Relaxed point defects in Sc3RhO6 (R-3)

Each is one defect in a periodic cell, named by the atoms that it adds and removes. Nearby atoms may have rearranged, and its site needn't be the most stable one. Unless it was free, the lattice is the bulk crystal's, which may come from another functional.

One O vacancy (O47Rh8Sc24, charge +2), loosely relaxed in r2SCAN:
79
Lattice="0 0 -10.3168 -8.832 5.0992 -3.4389 8.832 5.0992 -3.4389" pbc="T T T"
O 0.548 8.801 -15.95
Rh -4.371 7.66 -15.481
Sc -1.383 8.488 -15.061
O 2.627 7.822 -14.504
O -5.147 4.171 -13.078
O -1.047 8.754 -13.055
O 3.646 4.167 -13.049
O 7.31 5.31 -12.455
O -1.554 5.358 -12.466
O 0.527 3.551 -12.398
Sc 5.199 5.607 -12.42
Sc -3.657 5.658 -12.443
O 0.933 6.299 -12.432
Sc 2.249 7.96 -12.448
Rh 0.004 10.191 -12.036
Sc -6.654 4.781 -11.653
Sc -1.437 3.573 -11.627
Sc 2.149 4.786 -11.619
O -5.391 6.435 -11.635
O 3.455 6.423 -11.61
Sc -0.801 7.18 -11.636
O -2.894 7.452 -11.627
O 2.697 2.751 -10.996
O -3.408 4.049 -11.012
O 5.464 4.018 -11.016
O 0.756 8.562 -11.025
Rh 0.01 0.027 -10.325
Rh 4.409 7.648 -10.296
O -1.047 3.6 -9.633
O -7.061 4.906 -9.645
O 1.77 4.933 -9.613
O -0.734 6.754 -9.61
O 0.945 1.219 -9.01
Sc 2.244 2.898 -8.987
Sc -3.067 4.242 -8.969
Sc 5.765 4.269 -8.998
O -3.823 6.206 -9.021
O 4.996 6.234 -8.968
O 2.866 7.891 -8.981
Sc 0.797 8.182 -9.012
Rh -0.01 5.093 -8.603
Sc -5.773 5.914 -8.271
Sc -0.813 2.031 -8.165
O -2.894 2.316 -8.166
O -5.007 3.961 -8.197
O 3.823 3.988 -8.182
Sc 3.043 5.946 -8.201
Sc -2.247 7.282 -8.201
O -0.967 9.07 -8.238
O 0.72 3.464 -7.575
O 7.047 5.249 -7.566
O -1.792 5.254 -7.576
O 1.017 6.562 -7.582
Rh 4.397 2.54 -6.887
O -0.759 1.625 -6.153
O -5.355 6.192 -6.238
O 3.387 6.174 -6.171
O -2.586 7.476 -6.184
O 2.867 2.757 -5.575
Sc 0.784 3.047 -5.563
O 5.323 3.726 -5.562
Sc 6.529 5.291 -5.602
Sc 1.371 6.776 -5.572
O -3.455 3.757 -5.54
Sc -2.148 5.418 -5.547
Sc -5.183 4.584 -4.77
O -7.352 5.035 -4.825
Sc -2.233 2.205 -4.719
O -0.954 3.869 -4.73
Sc 3.572 4.569 -4.742
O 1.511 4.874 -4.733
O -0.548 6.529 -4.701
O 1.066 1.442 -4.144
O -3.654 6.027 -4.145
O 5.149 5.999 -4.13
Rh -0.005 5.066 -3.416
O -2.461 2.295 -2.599
Sc 1.642 1.782 -2.225
Rh -4.394 2.538 -1.715

One Sc vacancy (O48Rh8Sc23, charge -3), loosely relaxed in r2SCAN:
79
Lattice="0 0 -10.3168 -8.832 5.0992 -3.4389 8.832 5.0992 -3.4389" pbc="T T T"
O 0.574 8.752 -15.887
Sc -1.386 8.518 -15.087
O 2.62 7.811 -14.451
O -5.181 4.2 -13.058
O 3.691 4.174 -13.06
O -1.038 8.736 -13.038
O 7.2 5.123 -12.651
O 0.587 3.672 -12.458
O -1.553 5.325 -12.468
O 0.94 6.313 -12.463
Sc -3.634 5.601 -12.403
Sc 5.306 5.669 -12.424
Sc 2.262 7.979 -12.428
Rh 4.421 2.558 -12.022
Rh 0.002 10.191 -11.98
Sc 2.181 4.774 -11.655
Sc -1.352 3.403 -11.629
Sc -6.712 4.816 -11.648
O -5.369 6.438 -11.594
O 3.439 6.43 -11.635
Sc -0.793 7.133 -11.64
O -2.887 7.429 -11.623
O 2.634 2.758 -11.024
O -3.398 3.989 -11.02
O 5.453 4.018 -10.991
O 0.787 8.501 -10.994
Rh -4.418 7.646 -10.302
Rh 4.394 7.645 -10.328
O -1.032 3.886 -9.761
O 1.78 4.972 -9.657
O -7.059 4.934 -9.604
O -0.773 6.758 -9.625
O 1.067 1.167 -9.121
Sc 2.138 2.849 -8.969
Sc -2.926 4.192 -8.967
Sc 5.779 4.261 -8.98
O -3.824 6.202 -8.99
O 4.975 6.202 -9.001
Sc 0.803 8.156 -8.974
O 2.891 7.841 -8.939
Rh 0.02 5.139 -8.605
O -2.961 2.346 -8.22
O -5.014 3.987 -8.178
O 3.845 3.954 -8.218
Sc -5.774 5.928 -8.197
Sc 3.024 5.891 -8.191
Sc -2.257 7.317 -8.198
O -0.958 8.971 -8.219
O 0.953 3.695 -7.518
O 7.026 5.233 -7.532
O -1.754 5.302 -7.549
O 1.046 6.593 -7.546
O -5.429 6.198 -6.173
O 3.365 6.163 -6.176
O -2.643 7.441 -6.172
O -0.733 1.595 -6.038
Sc 0.734 3.012 -5.665
O 2.879 2.743 -5.551
O -3.472 3.777 -5.585
O 5.349 3.77 -5.532
Sc -2.169 5.424 -5.55
Sc 6.65 5.439 -5.519
Sc 1.362 6.801 -5.537
Rh 4.399 7.652 -5.173
Sc -2.237 2.201 -4.809
O -0.954 3.89 -4.774
Sc -5.215 4.583 -4.762
O -7.28 4.894 -4.783
O -0.587 6.531 -4.759
Sc 3.592 4.572 -4.748
O 1.524 4.874 -4.737
O 5.119 6.039 -4.151
O 1.076 1.436 -4.098
O -3.678 6.014 -4.113
Rh -0.009 5.095 -3.453
O -2.648 2.373 -2.76
Sc 1.376 1.718 -2.098
O -0.578 1.433 -1.341
Rh -0.003 0.001 -0.018

One Sc vacancy (O48Rh8Sc23, charge -2, atomic moments summing to 0.9 μB), loosely relaxed in r2SCAN:
79
Lattice="0 0 -10.3168 -8.832 5.0992 -3.4389 8.832 5.0992 -3.4389" pbc="T T T"
O 0.575 8.767 -15.88
Sc -1.388 8.497 -15.07
O 2.621 7.813 -14.453
O -5.179 4.202 -13.054
O 3.686 4.171 -13.064
O -1.036 8.733 -13.037
O 7.212 5.116 -12.679
O 0.583 3.67 -12.461
O -1.548 5.326 -12.467
O 0.94 6.313 -12.463
Sc -3.63 5.605 -12.404
Sc 5.285 5.671 -12.431
Sc 2.259 7.977 -12.425
Rh 4.419 2.558 -12.024
Rh 0.003 10.188 -11.977
Sc 2.178 4.776 -11.66
Sc -1.36 3.411 -11.635
Sc -6.689 4.795 -11.623
O -5.378 6.439 -11.599
O 3.439 6.429 -11.634
Sc -0.79 7.134 -11.637
O -2.882 7.429 -11.615
O 2.632 2.751 -11.023
O -3.396 3.991 -11.015
O 5.462 4.022 -11.002
O 0.782 8.501 -10.989
Rh -0.007 0.02 -10.304
Rh -4.417 7.646 -10.303
Rh 4.396 7.646 -10.329
O -1.025 3.9 -9.751
O 1.776 4.968 -9.652
O -7.058 4.932 -9.602
O -0.751 6.748 -9.603
O 1.051 1.162 -9.145
Sc 2.168 2.866 -8.983
Sc -2.945 4.191 -8.961
Sc 5.784 4.26 -8.984
O -3.821 6.207 -8.988
O 4.98 6.201 -9.009
Sc 0.815 8.154 -8.984
O 2.889 7.856 -8.942
Rh 0.018 5.119 -8.598
O -2.96 2.336 -8.223
O -5.016 3.988 -8.176
O 3.843 3.958 -8.215
Sc -5.774 5.93 -8.194
Sc 3.041 5.905 -8.198
Sc -2.256 7.316 -8.192
O -0.934 8.99 -8.188
O 0.912 3.673 -7.553
O -1.751 5.297 -7.553
O 1.041 6.574 -7.558
O 7.029 5.233 -7.536
O -5.444 6.195 -6.163
O 3.365 6.17 -6.183
O -2.644 7.445 -6.172
O -0.728 1.591 -6.043
Sc 0.727 3.003 -5.658
O 2.871 2.745 -5.563
O -3.475 3.779 -5.584
O 5.359 3.769 -5.537
Sc -2.169 5.42 -5.548
Sc 6.644 5.445 -5.534
Sc 1.367 6.799 -5.54
Rh 4.403 7.653 -5.173
Sc -2.234 2.201 -4.813
O -0.953 3.889 -4.774
Sc -5.208 4.587 -4.756
Sc 3.591 4.57 -4.754
O 1.52 4.875 -4.752
O -0.583 6.534 -4.763
O -7.307 4.897 -4.748
O 5.117 6.036 -4.155
O 1.072 1.434 -4.102
O -3.676 6.018 -4.113
Rh -0.007 5.096 -3.457
O -2.642 2.373 -2.758
Sc 1.37 1.727 -2.113
O -0.581 1.437 -1.317

One Rh vacancy (O48Rh7Sc24, charge -3), relaxed in r2SCAN:
79
Lattice="0 0 -10.3168 -8.832 5.0992 -3.4389 8.832 5.0992 -3.4389" pbc="T T T"
O 0.582 8.76 -15.89
Sc -1.373 8.475 -15.071
O 2.615 7.782 -14.486
O -5.131 4.191 -13.061
O 3.65 4.174 -13.07
O -1.131 8.561 -13.129
O 0.975 6.33 -12.498
O 0.571 3.706 -12.388
O -1.51 5.332 -12.421
O 7.294 5.317 -12.449
Sc -3.58 5.632 -12.425
Sc 5.203 5.619 -12.435
Sc 2.227 8.085 -12.423
Sc 2.165 4.817 -11.652
O -5.339 6.458 -11.687
O 3.461 6.458 -11.654
Sc -0.719 7.214 -11.653
Sc -1.367 3.403 -11.641
Sc -6.652 4.776 -11.633
O -2.866 7.422 -11.579
O 2.639 2.752 -11.016
O -3.395 4.026 -11.008
O 5.43 4.045 -11.048
O 0.856 8.398 -10.944
O -6.845 4.942 -9.692
O -1.064 3.665 -9.621
O 1.786 4.954 -9.631
O -0.788 6.727 -9.59
O 4.991 6.193 -9.058
O 0.955 1.227 -9.013
Sc 2.261 2.885 -8.996
Sc 5.885 4.231 -8.985
Sc -3.088 4.287 -8.986
O -3.862 6.23 -8.982
Sc 0.809 8.147 -9.002
O 2.922 7.852 -8.948
Rh -0.001 5.101 -8.599
O -2.924 2.351 -8.251
Sc -0.811 2.056 -8.195
O 3.86 3.974 -8.217
Sc 3.085 5.917 -8.213
Sc -5.888 5.973 -8.215
Sc -2.263 7.319 -8.202
O -0.957 8.977 -8.185
O -4.993 4.011 -8.14
O 0.786 3.477 -7.608
O -1.789 5.25 -7.567
O 1.061 6.538 -7.577
O 6.841 5.262 -7.506
Rh -4.417 2.552 -6.88
Rh 4.415 2.552 -6.88
O -0.859 1.805 -6.253
O -5.432 6.159 -6.151
O 3.393 6.178 -6.191
O -2.64 7.452 -6.182
O 2.864 2.783 -5.619
Sc 6.65 5.429 -5.563
Sc 1.365 6.8 -5.556
Sc 0.717 2.988 -5.545
O -3.464 3.746 -5.545
O 5.337 3.747 -5.512
Sc -2.168 5.387 -5.546
Sc -2.229 2.12 -4.777
Sc -5.206 4.585 -4.764
Sc 3.579 4.572 -4.773
O 1.508 4.871 -4.778
O -0.573 6.497 -4.809
O -0.976 3.874 -4.7
O -7.296 4.886 -4.749
O 1.129 1.643 -4.068
O -3.653 6.03 -4.128
O 5.129 6.013 -4.138
Rh -0.001 5.102 -3.44
O -2.617 2.421 -2.713
Sc 1.371 1.73 -2.125
Rh -4.417 2.553 -1.722
Rh 4.415 2.552 -1.722
O -0.583 1.443 -1.307
Rh -0.001 0.002 -0.001

One interstitial O atom (O49Rh8Sc24, charge -2), loosely relaxed in r2SCAN:
81
Lattice="0 0 -10.3168 -8.832 5.0992 -3.4389 8.832 5.0992 -3.4389" pbc="T T T"
Rh -4.32 7.698 -15.476
Sc -1.176 8.705 -15.068
O 2.511 7.888 -14.454
Rh -0.001 5.143 -13.721
O -5.206 4.246 -13.074
O 3.698 4.193 -13.071
O 7.15 5.3 -12.899
O -1.071 8.681 -12.886
Sc 5.217 5.62 -12.474
O 0.586 3.708 -12.402
O -1.56 5.311 -12.42
Sc -3.694 5.598 -12.379
O 0.961 6.34 -12.404
Sc 2.254 8.018 -12.398
Rh -4.505 2.611 -12.035
Sc -1.387 3.396 -11.63
Sc -6.947 4.831 -11.628
Sc 2.189 4.8 -11.642
O -5.453 6.417 -11.575
O 3.477 6.442 -11.606
Sc -0.81 7.1 -11.592
O -2.927 7.406 -11.582
O 2.746 2.805 -11.047
O -3.412 4.015 -10.977
O 5.574 4.08 -11.016
O 0.756 8.524 -10.946
O -1.073 3.572 -9.634
O 1.781 4.902 -9.632
O -0.729 6.643 -9.584
O 1.013 1.361 -9.462
O -6.979 4.932 -9.447
Sc 2.259 2.872 -9.035
Sc 5.816 4.24 -8.961
O -3.817 6.195 -8.982
O 5.009 6.198 -8.965
O 2.916 7.838 -8.964
Sc 0.824 8.095 -8.952
Sc -2.999 4.203 -8.939
Rh -0.007 4.995 -8.597
O -0.964 8.948 -8.346
Sc -0.707 1.77 -8.189
O 3.84 3.968 -8.168
Sc -5.741 5.949 -8.154
Sc 3.062 5.905 -8.203
Sc -2.246 7.303 -8.191
O -2.829 2.269 -8.135
O -4.948 3.964 -8.141
O 0.002 0.003 -7.642
O 0.746 3.334 -7.576
O 1.056 6.42 -7.608
O -1.77 5.238 -7.537
O 7.003 5.283 -7.507
Rh -4.379 2.531 -6.843
Rh 4.381 2.529 -6.843
O 3.352 6.209 -6.192
O -2.553 7.489 -6.196
O -5.387 6.249 -6.145
O -0.781 1.689 -6.009
O 0.669 8.645 -6.021
Sc 1.356 6.808 -5.597
O 2.863 2.764 -5.524
Sc 0.763 3.043 -5.521
O -3.455 3.798 -5.543
O 5.329 3.756 -5.525
Sc 6.598 5.441 -5.513
Sc -2.139 5.503 -5.5
Rh 0 0.001 -5.038
O -7.267 4.891 -4.91
Sc -5.199 4.606 -4.753
Sc 3.582 4.598 -4.764
Sc -2.28 2.254 -4.715
O -0.957 3.933 -4.702
O 1.514 4.891 -4.73
O -0.549 6.616 -4.697
O 5.03 6.077 -4.168
O 1.073 1.493 -4.069
O -3.651 6.05 -4.099
O -2.717 2.413 -2.706
Sc 1.411 1.767 -2.075
O -0.602 1.463 -1.469
Rh 0 0.003 -0.241

One interstitial Sc atom (O48Rh8Sc25, charge +3), loosely relaxed in r2SCAN:
81
Lattice="0 0 -10.3168 -8.832 5.0992 -3.4389 8.832 5.0992 -3.4389" pbc="T T T"
O 0.584 8.802 -15.702
Sc -1.627 8.243 -15.21
O 2.703 7.819 -14.449
O -1.012 8.794 -13.096
O 3.645 4.184 -13.044
O 0.58 3.665 -12.466
O -1.505 5.341 -12.472
Sc -3.53 5.662 -12.53
O 0.945 6.334 -12.479
Sc 5.18 5.614 -12.403
Sc 2.271 7.942 -12.424
O 7.328 5.292 -12.264
Sc -6.322 4.669 -11.774
Sc -1.367 3.41 -11.713
O -5.309 6.418 -11.691
Sc 2.141 4.769 -11.634
O 3.456 6.426 -11.635
Sc -0.777 7.137 -11.626
O -2.852 7.453 -11.645
O -3.396 4.039 -11.095
O 2.608 2.717 -10.973
O 5.419 3.949 -11.011
O 0.766 8.569 -10.966
Rh -0.001 0.003 -10.215
O -1.05 3.798 -9.726
O -7.108 4.93 -9.655
O 1.8 4.955 -9.605
O -0.723 6.777 -9.626
Sc -3.14 4.312 -9.092
Sc 2.272 2.91 -8.962
Sc 5.74 4.264 -8.986
O -3.872 6.227 -9.035
O 5.009 6.217 -9.04
O 2.883 7.867 -9.027
Sc 0.802 8.177 -8.925
O 0.916 1.212 -8.828
Rh 0.014 5.166 -8.612
O -2.905 2.395 -8.255
Sc -0.881 2.394 -8.325
Sc -2.268 7.31 -8.275
O -5.028 4.006 -8.204
O 3.836 3.996 -8.197
Sc -5.791 5.96 -8.188
Sc 3.058 5.963 -8.195
O -0.953 8.975 -8.078
O -1.799 5.235 -7.655
O 0.712 3.536 -7.568
O 7.034 5.251 -7.528
O 1.048 6.584 -7.535
Sc 0.001 0.006 -7.357
Rh -4.423 2.556 -6.905
Rh 4.424 2.555 -6.905
O -2.763 7.393 -6.289
O -0.714 1.585 -6.216
O -5.507 6.186 -6.187
O 3.386 6.166 -6.165
Sc -2.163 5.328 -5.652
O 2.877 2.753 -5.6
O -3.454 3.735 -5.597
O 5.37 3.77 -5.59
Sc 0.822 3.098 -5.544
Sc 6.68 5.417 -5.488
Sc 1.382 6.777 -5.525
Rh 4.466 7.606 -5.174
Rh -0.001 0.002 -4.939
O -0.954 3.845 -4.763
Sc -5.196 4.583 -4.838
Sc 3.634 4.571 -4.756
O 1.541 4.882 -4.756
O -0.62 6.489 -4.812
Sc -2.265 2.206 -4.75
O -7.295 4.888 -4.639
O -3.636 6.023 -4.216
O 1.029 1.481 -4.088
O 5.178 6 -4.098
Rh -0.001 5.093 -3.464
O -5.019 4.11 -2.852
O -2.6 2.34 -2.748
Sc 1.352 1.708 -2.047
Rh 4.354 2.53 -1.734
O -0.583 1.439 -1.203

One interstitial Sc atom (O48Rh8Sc25, charge +2, atomic moments summing to 1 μB), loosely relaxed in r2SCAN:
81
Lattice="0 0 -10.3168 -8.832 5.0992 -3.4389 8.832 5.0992 -3.4389" pbc="T T T"
O 0.58 8.814 -15.655
Sc -1.605 8.249 -15.253
O 2.71 7.828 -14.445
Sc -0.04 10.155 -14.043
Rh -8.825 5.1 -13.614
O -1.117 8.617 -13.254
O 3.631 4.179 -13.064
O -1.514 5.324 -12.493
Sc -3.538 5.649 -12.529
O 0.957 6.332 -12.508
O 0.56 3.696 -12.431
Sc 5.185 5.614 -12.408
Sc 2.285 7.951 -12.413
O 7.348 5.299 -12.215
Sc -1.37 3.406 -11.698
Sc -6.363 4.7 -11.728
O -5.306 6.431 -11.701
Sc -0.781 7.131 -11.672
O -2.853 7.438 -11.66
Sc 2.142 4.778 -11.644
O 3.463 6.427 -11.643
O -3.394 4.036 -11.086
O 5.382 3.963 -11.064
O 2.591 2.72 -10.974
O 0.763 8.468 -10.975
O -1.052 3.782 -9.713
O -7.056 4.944 -9.606
O 1.8 4.968 -9.616
O -0.759 6.778 -9.638
Sc -3.134 4.311 -9.08
O 5.027 6.197 -9.051
Sc 2.264 2.905 -8.963
Sc 5.764 4.231 -9.037
O -3.875 6.233 -9.049
O 2.882 7.857 -9.026
Sc 0.785 8.156 -8.931
O 0.919 1.175 -8.757
Rh 0.007 5.17 -8.629
Sc -0.869 2.342 -8.31
O -2.911 2.391 -8.268
Sc -2.277 7.308 -8.28
O -5.019 4.018 -8.18
O 3.848 3.988 -8.234
Rh -8.737 5.149 -8.181
Sc -5.786 6.019 -8.185
Sc 3.072 5.952 -8.209
O -0.954 8.965 -8.042
O -1.803 5.235 -7.655
O 0.727 3.548 -7.612
O 7.032 5.207 -7.519
O 1.053 6.584 -7.544
Rh -4.419 2.551 -6.904
Rh 4.438 2.566 -6.927
O -2.8 7.366 -6.302
O -0.74 1.654 -6.248
O -5.504 6.136 -6.171
O 3.393 6.175 -6.18
O 2.898 2.796 -5.656
Sc -2.188 5.324 -5.653
Sc 0.82 3.149 -5.571
O -3.463 3.716 -5.577
O 5.376 3.775 -5.594
Sc 6.693 5.41 -5.492
Sc 1.386 6.802 -5.532
Rh 4.468 7.608 -5.175
O -0.611 6.461 -4.883
Sc -2.251 2.191 -4.759
O -0.966 3.853 -4.766
Sc -5.215 4.563 -4.817
Sc 3.636 4.582 -4.769
O 1.552 4.912 -4.763
O -7.313 4.879 -4.641
O -3.659 6.015 -4.211
O 1.151 1.752 -4.075
O 5.188 5.998 -4.103
Rh -0.002 5.094 -3.48
O -5.054 4.117 -2.821
O -2.591 2.331 -2.749
Sc 1.356 1.729 -2.054
Rh 4.333 2.52 -1.748
O -0.576 1.434 -1.187

One interstitial Rh atom (O48Rh9Sc24, charge +3), loosely relaxed in r2SCAN:
81
Lattice="0 0 -10.3168 -8.832 5.0992 -3.4389 8.832 5.0992 -3.4389" pbc="T T T"
O 0.569 8.826 -15.777
Sc -1.584 8.27 -15.148
O 2.669 7.826 -14.443
O -0.964 8.878 -13.097
O 3.649 4.183 -13.035
O -1.51 5.329 -12.468
Sc -3.545 5.657 -12.508
O 0.933 6.313 -12.484
O 0.58 3.668 -12.449
Sc 5.164 5.616 -12.395
Sc 2.241 7.931 -12.42
O 7.357 5.295 -12.337
Sc -1.369 3.405 -11.691
Sc -6.369 4.694 -11.707
O -5.321 6.43 -11.667
O -2.833 7.472 -11.672
Sc 2.14 4.76 -11.623
O 3.444 6.427 -11.63
Sc -0.772 7.126 -11.61
O -3.398 4.041 -11.073
O 2.619 2.714 -10.966
O 5.443 3.974 -11.006
O 0.767 8.524 -10.965
Rh 0 0.002 -10.313
Rh -4.39 7.662 -10.342
O -1.048 3.752 -9.697
O -7.201 4.931 -9.657
O 1.797 4.95 -9.596
O -0.735 6.74 -9.624
Sc -3.128 4.303 -9.07
Sc 2.281 2.92 -8.956
Sc 5.745 4.295 -8.983
O -3.859 6.228 -9.031
O 4.998 6.236 -9.045
O 2.886 7.866 -9.01
O 0.905 1.186 -8.901
Sc 0.805 8.157 -8.949
Rh 0.007 5.142 -8.603
Sc -0.879 2.343 -8.268
Sc -2.264 7.311 -8.252
O -2.908 2.378 -8.23
O -5.053 4.012 -8.231
O 3.842 4.004 -8.192
Sc -5.783 5.97 -8.173
Sc 3.051 5.968 -8.185
O -0.952 8.976 -8.154
O 0.72 3.502 -7.565
O -1.801 5.234 -7.634
Rh 0 0.004 -7.505
O 6.995 5.272 -7.526
O 1.04 6.575 -7.528
Rh -4.44 2.568 -6.902
O -2.723 7.419 -6.258
O -0.667 1.5 -6.219
O -5.468 6.195 -6.185
O 3.385 6.17 -6.156
O 2.901 2.754 -5.607
O -3.463 3.745 -5.592
O 5.368 3.769 -5.573
Sc -2.161 5.342 -5.63
Sc 0.848 3.078 -5.543
Sc 6.662 5.423 -5.509
Sc 1.387 6.764 -5.518
Rh 4.448 7.623 -5.163
Rh -0.001 0.003 -4.911
O -0.946 3.819 -4.792
Sc -5.199 4.586 -4.814
O 1.546 4.872 -4.752
O -0.604 6.494 -4.789
Sc -2.277 2.209 -4.733
Sc 3.643 4.575 -4.746
O -7.298 4.887 -4.718
O -3.633 6.023 -4.194
O 1.068 1.506 -4.088
O 5.174 6.012 -4.089
Rh -0.002 5.073 -3.462
O -5.062 4.132 -2.819
O -2.629 2.369 -2.746
Sc 1.367 1.721 -2.071
Rh 4.377 2.537 -1.724
O -0.581 1.437 -1.28

One interstitial Rh atom (O48Rh9Sc24, charge +2, atomic moments summing to 1 μB), loosely relaxed in r2SCAN:
81
Lattice="0 0 -10.3168 -8.832 5.0992 -3.4389 8.832 5.0992 -3.4389" pbc="T T T"
O 0.532 8.823 -15.807
Sc -1.591 8.309 -15.177
O 2.642 7.829 -14.441
O -5.112 4.172 -13.096
O -0.979 8.839 -13.072
O 3.647 4.181 -13.047
O 7.226 5.265 -12.574
O -1.519 5.328 -12.468
Sc -3.574 5.648 -12.484
O 0.945 6.326 -12.482
O 0.584 3.678 -12.449
Sc 5.169 5.621 -12.436
Sc 2.274 7.965 -12.395
Sc -1.371 3.404 -11.701
O -5.346 6.445 -11.662
O -2.846 7.462 -11.659
Sc -6.457 4.726 -11.626
Sc 2.148 4.778 -11.63
O 3.454 6.431 -11.609
Sc -0.771 7.129 -11.63
O -3.396 4.032 -11.062
O 2.623 2.726 -10.971
O 5.444 3.996 -11.001
Rh 8.757 5.102 -10.952
O 0.782 8.519 -10.964
O -1.043 3.736 -9.704
O 1.793 4.951 -9.602
O -0.729 6.727 -9.637
O -6.991 4.93 -9.528
Sc -3.106 4.289 -9.057
Sc 2.267 2.914 -8.968
Sc 5.767 4.285 -8.978
O -3.84 6.219 -9.046
O 5.009 6.216 -8.994
O 2.9 7.856 -8.991
Sc 0.817 8.152 -8.957
O 0.869 1.199 -8.94
Rh 0.006 5.133 -8.604
Rh -8.778 5.099 -8.373
Sc -0.871 2.308 -8.274
Sc -2.254 7.308 -8.261
O -2.892 2.36 -8.209
O -4.98 3.993 -8.163
O 3.836 3.995 -8.195
Sc -5.742 5.965 -8.162
Sc 3.052 5.955 -8.183
O -0.947 8.967 -8.202
O 0.722 3.495 -7.566
O -1.795 5.231 -7.626
O 7.047 5.267 -7.531
O 1.031 6.569 -7.537
Rh -4.41 2.548 -6.868
Rh 4.433 2.562 -6.901
O -2.733 7.397 -6.27
O -0.672 1.52 -6.193
O -5.456 6.193 -6.155
O 3.363 6.185 -6.164
O 2.903 2.762 -5.594
O -3.454 3.74 -5.556
O 5.364 3.77 -5.573
Sc -2.165 5.349 -5.615
Sc 0.846 3.07 -5.543
Sc 6.655 5.424 -5.515
Sc 1.366 6.788 -5.521
Rh 4.418 7.643 -5.169
O -0.938 3.828 -4.78
Sc -5.203 4.582 -4.78
Sc 3.627 4.586 -4.757
O 1.535 4.882 -4.76
O -0.614 6.502 -4.793
Sc -2.256 2.202 -4.73
O -7.283 4.884 -4.74
O -3.638 6.027 -4.174
O 1.083 1.51 -4.085
O 5.133 6.025 -4.129
Rh -0.003 5.087 -3.461
Rh 8.818 5.096 -3.48
O -2.648 2.371 -2.749
Sc 1.378 1.72 -2.074
Rh 4.383 2.543 -1.715
O -0.58 1.437 -1.325

O in place of one Sc atom (O49Rh8Sc23, charge +1), loosely relaxed in r2SCAN:
80
Lattice="0 0 -10.3168 -8.832 5.0992 -3.4389 8.832 5.0992 -3.4389" pbc="T T T"
O 0.566 8.768 -15.871
Rh -4.409 7.642 -15.464
Sc -1.359 8.457 -15.05
O 2.63 7.82 -14.455
O -5.165 4.19 -13.052
O 3.688 4.152 -13.07
O -1.024 8.766 -13.025
O 7.216 5.098 -12.734
O 0.583 3.662 -12.47
O -1.536 5.326 -12.466
Sc 5.209 5.52 -12.484
O 0.948 6.32 -12.46
Sc -3.631 5.614 -12.424
Sc 2.276 7.966 -12.435
Rh 0.003 10.187 -12.001
Sc -1.36 3.403 -11.646
Sc -6.677 4.787 -11.627
Sc 2.16 4.767 -11.65
O -5.383 6.44 -11.605
O 3.484 6.404 -11.632
Sc -0.798 7.13 -11.626
O -2.881 7.429 -11.615
O 2.646 2.743 -11.018
O -3.394 4 -11.021
O 5.477 3.987 -11
O 0.773 8.554 -11.008
Rh -0.019 0.021 -10.291
Rh 4.415 7.631 -10.317
O -1.035 3.963 -9.73
O -7.063 4.915 -9.595
O 1.764 4.951 -9.648
O -0.726 6.748 -9.597
O 1.021 1.156 -9.148
Sc 2.169 2.859 -8.993
Sc 5.772 4.254 -8.971
Sc -2.993 4.351 -9.027
O -3.822 6.238 -9.007
O 4.989 6.206 -9.006
O 2.909 7.862 -9.011
Sc 0.818 8.16 -8.998
Rh 0.014 5.114 -8.596
O -3 2.351 -8.278
O -4.966 3.975 -8.192
O 3.82 3.963 -8.201
Sc -5.777 5.928 -8.187
Sc 3.044 5.91 -8.205
Sc -2.245 7.354 -8.184
O -0.917 8.995 -8.201
O -1.649 1.992 -8.001
O 0.85 3.68 -7.558
O -1.76 5.314 -7.571
O 1.048 6.569 -7.585
O 7.042 5.238 -7.542
Rh 4.407 2.557 -6.878
O -5.441 6.193 -6.156
O 3.368 6.19 -6.19
O -2.64 7.462 -6.167
O -0.673 1.572 -5.933
O 2.868 2.744 -5.578
Sc 0.77 3.054 -5.642
O -3.469 3.764 -5.584
O 5.362 3.775 -5.559
Sc -2.163 5.417 -5.557
Sc 6.653 5.44 -5.531
Sc 1.375 6.811 -5.548
Rh 4.4 7.651 -5.166
O -0.95 3.881 -4.75
Sc 3.595 4.577 -4.784
O 1.521 4.882 -4.75
Sc -2.263 2.218 -4.747
Sc -5.207 4.589 -4.746
O -7.31 4.884 -4.708
O -0.578 6.525 -4.748
O 1.087 1.381 -4.094
O -3.672 6.02 -4.13
O 5.107 6.02 -4.15
Rh 0 5.093 -3.449
O -2.645 2.369 -2.733
Sc 1.37 1.717 -2.098
O -0.579 1.443 -1.29
